Relaxed structures: PbTiO3/SrHf0.25Sn0.75O3 on GdScO3(001)

Each layer is strained to the substrate's lattice, and an alloy is one ordered cell. In a superlattice, the layers' middles were held while the interfaces relaxed.

A superlattice of the two layers (Hf3O72Pb11Sn10Sr13Ti11), relaxed in r2SCAN:
120
Lattice="5.601 0 0 0 5.601 0 0 0.0001 48.5544" pbc="T T T"
Pb 0.014 3.039 1.94
O 0.069 5.515 1.922
Pb 2.854 0.175 1.962
O 2.693 2.665 1.959
O 4.172 1.306 3.839
O 4.207 4.112 3.82
Ti 0.015 0.128 3.875
Ti 2.812 2.915 3.917
O 1.409 1.315 3.988
O 1.38 4.112 3.967
Pb 2.823 0.168 5.873
O 2.91 2.728 5.86
Pb 0.025 2.985 5.87
O 5.475 5.51 5.861
O 1.398 1.402 7.723
O 1.402 4.203 7.723
Ti 0 0 7.821
Ti 2.8 2.8 7.821
O 4.199 1.398 7.92
O 4.203 4.199 7.92
O 0.133 0 9.777
Pb 2.81 0 9.777
O 2.667 2.801 9.777
Pb 5.591 2.8 9.777
O 4.199 1.398 11.633
O 4.203 4.199 11.633
Ti 0 0 11.732
Ti 2.801 2.801 11.732
O 1.398 1.402 11.831
O 1.402 4.203 11.831
Pb 2.791 0 13.687
O 5.468 0 13.687
Pb 0.01 2.801 13.687
O 2.934 2.8 13.687
Ti 5.503 0.052 15.644
O 1.475 1.349 15.579
Ti 2.716 2.848 15.635
O 1.444 4.165 15.555
O 4.258 1.384 15.697
O 4.258 4.166 15.715
Pb 2.613 0.159 17.599
O 2.831 2.735 17.608
Pb 5.38 2.971 17.607
O 0.148 5.535 17.604
O 4.258 4.167 19.53
Ti 5.525 0.075 19.572
O 1.483 1.337 19.612
O 4.247 1.361 19.558
Ti 2.693 2.857 19.577
O 1.464 4.183 19.629
Sr 2.764 0.046 21.478
O 2.948 2.799 21.522
Pb 5.459 2.91 21.499
O 5.565 5.53 21.518
Hf 5.6 0.014 23.613
O 3.874 1.093 23.63
O 1.11 1.711 23.614
Sn 2.794 2.808 23.615
O 1.734 4.522 23.586
O 4.511 3.878 23.661
O 0.021 0.002 25.695
Sr 2.796 0.002 25.694
Sr 0.007 2.799 25.707
O 2.773 2.81 25.697
Sn 0 0 27.763
O 1.713 1.088 27.77
O 4.512 1.713 27.752
Sn 2.799 2.802 27.763
O 1.085 3.887 27.778
O 3.887 4.515 27.755
O 5.593 0.004 29.83
O 2.81 2.801 29.83
Sr 5.597 2.797 29.828
Sr 2.802 5.599 29.826
Hf 0 0 31.911
O 3.875 1.09 31.912
O 1.09 1.726 31.91
Sn 2.801 2.801 31.911
O 4.511 3.875 31.912
O 1.726 4.511 31.91
O 0.001 0 33.999
Sr 2.8 0 34.001
Sr 0.001 2.801 34.002
O 2.8 2.801 33.999
Sn 0 0 36.072
O 1.716 1.085 36.072
O 4.516 1.716 36.071
Sn 2.801 2.801 36.072
O 1.085 3.885 36.072
O 3.885 4.516 36.071
Sr 2.801 0 38.142
O 5.6 0 38.145
O 2.801 2.801 38.145
Sr 5.6 2.801 38.142
Hf 0.002 0.004 40.232
O 3.877 1.096 40.244
O 1.087 1.731 40.215
Sn 2.797 2.804 40.228
O 4.506 3.881 40.245
O 1.727 4.515 40.217
Sr 2.79 0.013 42.32
Sr 0.01 2.816 42.319
O 2.746 2.796 42.313
O 0.046 5.599 42.316
O 4.521 1.721 44.34
O 3.885 4.521 44.34
Sn 5.597 0.005 44.389
O 1.712 1.088 44.438
Sn 2.804 2.803 44.375
O 1.089 3.894 44.435
O 2.899 2.799 46.429
Sr 5.592 2.816 46.479
Sr 2.811 5.596 46.482
O 5.506 5.594 46.472
O 1.213 1.497 48.347
Ti 0.017 0.026 48.42
O 1.499 4.361 48.367
O 4.045 1.164 48.494
Sn 2.801 2.806 48.471
O 4.41 4.037 48.497
